Relaxed surfaces of NiAlAu (P4/nmm)

Miller indices refer to the conventional cell with roughly a = 3.0 Å, c = 9.1 Å. A slab's termination, or an adsorbate's site, needn't be the most stable one. Unless it was free, the lattice is the bulk crystal's, which may come from another functional.

A (001) slab (4 Al, 4 Au and 4 Ni atoms), relaxed in r2SCAN+rVV10:
12
Lattice="2.9997 0 0 0 2.9997 0 0 0 30.3372" pbc="T T F"
Au 0.75 0.75 7.066
Al 2.25 2.25 8.686
Ni 0.75 0.75 9.923
Ni 2.25 2.25 11.275
Al 0.75 0.75 12.458
Au 2.25 2.25 14.118
Au 0.75 0.75 16.219
Al 2.25 2.25 17.879
Ni 0.75 0.75 19.062
Ni 2.25 2.25 20.414
Al 0.75 0.75 21.651
Au 2.25 2.25 23.271

A (110) slab (10 Al, 10 Au and 10 Ni atoms), relaxed in r2SCAN+rVV10 with the first 6 atoms held:
30
Lattice="4.2422 0 0 0 9.1078 0 0 0 22.7045" pbc="T T F"
Ni 2.121 0.696 11.352
Al 0 1.852 11.352
Au 2.121 3.505 11.352
Au 0 5.603 11.352
Al 2.121 7.255 11.352
Ni 0 8.412 11.352
Al 0 1.858 7.024
Al 2.121 7.249 7.024
Au 2.121 3.427 7.08
Au 0 5.68 7.08
Ni 2.121 0.686 7.227
Ni 0 8.421 7.227
Ni 0 0.713 9.226
Au 0 3.522 9.202
Au 2.121 5.585 9.202
Ni 2.121 8.395 9.226
Al 2.121 1.872 9.256
Al 0 7.236 9.256
Al 2.121 1.872 13.448
Al 0 7.236 13.448
Ni 0 0.713 13.478
Au 0 3.522 13.503
Au 2.121 5.585 13.503
Ni 2.121 8.395 13.478
Ni 2.121 0.686 15.478
Ni 0 8.421 15.478
Au 2.121 3.427 15.625
Au 0 5.68 15.625
Al 0 1.858 15.681
Al 2.121 7.249 15.681

A (111) slab (10 Al, 10 Au and 10 Ni atoms), relaxed in r2SCAN+rVV10 with the first 12 atoms held:
30
Lattice="4.2422 0 0 2.1211 9.3515 0 0 0 24.0732" pbc="T T F"
Ni 4.242 8.345 10.129
Al 4.242 0.12 10.391
Au 2.121 1.729 10.766
Au 4.242 3.773 11.242
Al 2.121 5.382 11.616
Ni 4.242 6.509 11.879
Ni 2.121 7.864 12.194
Al 4.242 8.991 12.457
Au 4.242 1.248 12.832
Au 2.121 3.292 13.308
Al 4.242 4.901 13.682
Ni 2.121 6.028 13.945
Au 4.253 4.821 7.292
Al 2.134 6.347 7.448
Ni 4.256 7.45 7.892
Al 2.134 0.614 8.247
Ni 2.135 8.776 8.166
Au 4.254 2.12 8.31
Au 2.128 4.083 9.125
Al 4.246 5.818 9.616
Ni 2.124 6.965 9.819
Ni 4.239 7.408 14.254
Al 2.117 8.555 14.457
Au 2.114 0.938 14.949
Au 4.23 2.902 15.763
Al 2.108 4.407 15.826
Ni 4.228 5.597 15.907
Ni 2.107 6.923 16.181
Al 4.229 8.026 16.625
Au 4.231 0.201 16.782
